Relaxed structures: R-3m RbNdO2(0001) on Pmn21 Cu2CdSiSe4(110)

6 cells of RbNdO2(0001) on 1 of Cu2CdSiSe4(110), with [1-100] along [001]; the film is strained by +4.2% and −3.9% in the plane and +0.2% along its normal. The learned potential PET-MAD placed the film on the substrate, for up to three pairs of terminations. DFT then relaxed up to 6 Å on each side of the interface, with the rest of the substrate held and the rest of the film rigid, and the same atoms of each slab alone.

The interface (10 Cd, 20 Cu, 18 Nd, 36 O, 18 Rb, 40 Se and 10 Si atoms), relaxed in r2SCAN+rVV10:
152
Lattice="6.5564 0 0 0 10.4746 0 0 0 60.48" pbc="T T F"
Se 2.696 9.761 7.157
Se 5.617 1.955 7.683
Cd 0.272 10.16 7.964
Cu 3.415 1.249 8.214
Se 2.519 6.276 8.277
Si 3.228 8.334 8.859
Se 5.539 8.141 8.966
Cu 0.368 6.187 9.078
Se 2.194 2.754 9.53
Si 6.462 2.562 9.702
Se 5.543 4.615 10.081
Cu 3.094 4.921 10.125
Cu 6.549 9.295 10.826
Se 2.402 9.072 10.898
Cd 3.235 1.104 11.343
Se 5.897 1.081 11.372
Se 2.626 5.514 12.378
Cd 6.533 5.529 12.361
Cu 3.278 7.798 12.76
Se 5.665 8.023 12.782
Cu 0 1.911 13.527
Se 2.387 1.969 13.745
Si 3.226 4.082 14.067
Se 5.519 3.952 14.22
Se 2.24 8.815 14.661
Si 6.504 8.686 14.814
Se 5.665 0.325 15.136
Cu 3.278 0.382 15.354
Se 2.387 4.745 16.099
Cu 0 4.97 16.121
Cd 3.255 7.239 16.52
Se 5.904 7.253 16.503
Se 2.626 1.133 17.545
Cd 6.533 1.147 17.528
Cu 3.278 3.417 17.927
Se 5.665 3.642 17.949
Cu 0 8.004 18.694
Se 2.387 8.062 18.912
Si 3.226 10.175 19.234
Se 5.519 10.046 19.387
Se 2.24 4.434 19.828
Si 6.504 4.304 19.981
Se 5.665 6.418 20.303
Cu 3.278 6.476 20.521
Se 2.387 0.363 21.266
Cu 0 0.588 21.288
Cd 3.255 2.858 21.687
Se 5.904 2.872 21.67
Se 2.626 7.226 22.712
Cd 6.533 7.24 22.695
Cu 3.278 9.51 23.094
Se 5.665 9.735 23.116
Cu 0 3.622 23.861
Se 2.387 3.68 24.079
Si 3.226 5.793 24.401
Se 5.519 5.664 24.554
Se 2.24 0.052 24.995
Si 6.504 10.398 25.148
Se 5.665 2.036 25.47
Cu 3.278 2.094 25.688
Se 2.387 6.456 26.433
Cu 0 6.681 26.455
Cd 3.266 8.922 26.779
Se 5.889 8.949 26.821
Se 2.621 2.92 27.835
Cd 6.51 2.866 27.864
Se 5.711 5.4 28.315
Cu 3.304 5.212 28.367
Cu 6.398 9.555 29.072
Se 2.276 9.799 29.085
Si 3.157 1.39 29.472
Se 5.461 1.213 29.692
Cu 3.653 8.242 30.122
Se 2.304 6.303 30.295
Si 6.552 6.142 30.355
Cd 3.752 4.175 30.915
Se 5.805 8.204 30.935
Cu 0.086 2.729 31.006
Se 2.308 2.028 31.476
Se 6.059 4.725 32.082
Rb 3.918 6.535 34.223
Rb 4.065 9.999 34.19
Rb 4.042 2.984 34.338
O 5.185 1.252 36.025
O 5.169 4.748 36.031
O 5.172 8.24 36.001
O 2.085 6.485 36.15
O 2.111 9.985 36.122
O 2.094 3.002 36.157
Nd 6.458 3.002 37.136
Nd 6.446 6.493 37.101
Nd 6.462 9.979 37.104
Nd 3.136 8.241 37.336
Nd 3.135 1.246 37.35
Nd 3.131 4.751 37.36
O 0.92 1.247 38.402
O 0.909 4.747 38.411
O 0.916 8.242 38.393
O 4.291 2.996 38.495
O 4.29 6.497 38.49
O 4.296 9.979 38.486
Rb 5.367 1.253 40.495
Rb 2.089 2.999 40.495
Rb 5.367 4.745 40.495
Rb 2.089 6.49 40.495
Rb 5.367 8.236 40.495
Rb 2.089 9.982 40.495
O 3.152 1.255 42.565
O 6.43 3 42.565
O 3.152 4.746 42.565
O 6.43 6.492 42.565
O 3.152 8.238 42.565
O 6.43 9.983 42.565
Nd 0.996 1.254 43.759
Nd 4.275 2.999 43.759
Nd 0.996 4.745 43.759
Nd 4.275 6.491 43.759
Nd 0.996 8.237 43.759
Nd 4.275 9.982 43.759
O 5.396 1.254 44.954
O 2.118 2.999 44.954
O 5.396 4.745 44.954
O 2.118 6.491 44.954
O 5.396 8.236 44.954
O 2.118 9.982 44.954
Rb 3.182 1.253 47.025
Rb 6.46 2.999 47.025
Rb 3.182 4.745 47.025
Rb 6.46 6.49 47.025
Rb 3.182 8.236 47.025
Rb 6.46 9.982 47.025
O 4.247 2.997 49.002
O 4.247 6.488 49.002
O 4.247 9.98 49.002
O 1.092 1.25 49.081
O 1.092 4.742 49.081
O 1.092 8.233 49.081
Nd 5.426 1.25 50.169
Nd 5.426 4.741 50.169
Nd 5.426 8.233 50.169
Nd 2.116 2.997 50.439
Nd 2.116 6.488 50.439
Nd 2.116 9.98 50.439
O 6.468 2.994 51.403
O 6.468 6.486 51.403
O 6.468 9.978 51.403
O 3.39 1.251 51.563
O 3.39 4.742 51.563
O 3.39 8.234 51.563
Rb 4.591 2.998 53.356
Rb 4.591 6.49 53.356
Rb 4.591 9.982 53.356

The strained slab of R-3m RbNdO2(0001) alone (18 Nd, 36 O and 18 Rb atoms), relaxed in r2SCAN+rVV10:
72
Lattice="6.5564 0 0 0 10.4746 0 0 0 33.6" pbc="T T F"
Rb 4.051 2.984 7.332
Rb 4.051 6.476 7.332
Rb 4.053 9.968 7.332
O 5.216 1.239 9.027
O 5.216 4.73 9.027
O 5.216 8.222 9.027
O 2.144 2.985 9.168
O 2.144 6.476 9.168
O 2.145 9.968 9.168
Nd 6.497 2.985 10.158
Nd 6.497 6.476 10.158
Nd 6.497 9.967 10.158
Nd 3.172 1.239 10.399
Nd 3.172 4.73 10.399
Nd 3.172 8.222 10.398
O 0.958 1.238 11.433
O 0.958 4.73 11.433
O 0.958 8.222 11.433
O 4.35 2.984 11.513
O 4.351 6.476 11.513
O 4.351 9.967 11.513
Rb 5.415 1.238 13.538
Rb 2.137 2.984 13.538
Rb 5.415 4.729 13.538
Rb 2.137 6.475 13.538
Rb 5.415 8.221 13.538
Rb 2.137 9.967 13.538
O 3.2 1.239 15.608
O 6.478 2.985 15.608
O 3.2 4.731 15.608
O 6.478 6.477 15.608
O 3.2 8.222 15.608
O 6.478 9.968 15.608
Nd 1.044 1.238 16.803
Nd 4.322 2.984 16.803
Nd 1.044 4.73 16.803
Nd 4.322 6.476 16.803
Nd 1.044 8.221 16.803
Nd 4.322 9.967 16.803
O 5.444 1.238 17.997
O 2.166 2.984 17.997
O 5.444 4.73 17.997
O 2.166 6.476 17.997
O 5.444 8.221 17.997
O 2.166 9.967 17.997
Rb 3.229 1.238 20.068
Rb 6.508 2.984 20.068
Rb 3.229 4.729 20.068
Rb 6.508 6.475 20.068
Rb 3.229 8.221 20.068
Rb 6.508 9.967 20.068
O 4.295 2.981 22.045
O 4.295 6.473 22.045
O 4.295 9.964 22.045
O 1.14 1.235 22.124
O 1.14 4.726 22.124
O 1.14 8.218 22.124
Nd 5.474 1.234 23.212
Nd 5.474 4.726 23.212
Nd 5.474 8.217 23.212
Nd 2.163 2.981 23.482
Nd 2.163 6.473 23.482
Nd 2.163 9.964 23.482
O 6.516 2.979 24.446
O 6.516 6.471 24.446
O 6.516 9.962 24.446
O 3.437 1.236 24.606
O 3.437 4.727 24.606
O 3.437 8.219 24.606
Rb 4.638 2.983 26.399
Rb 4.638 6.475 26.399
Rb 4.638 9.966 26.399
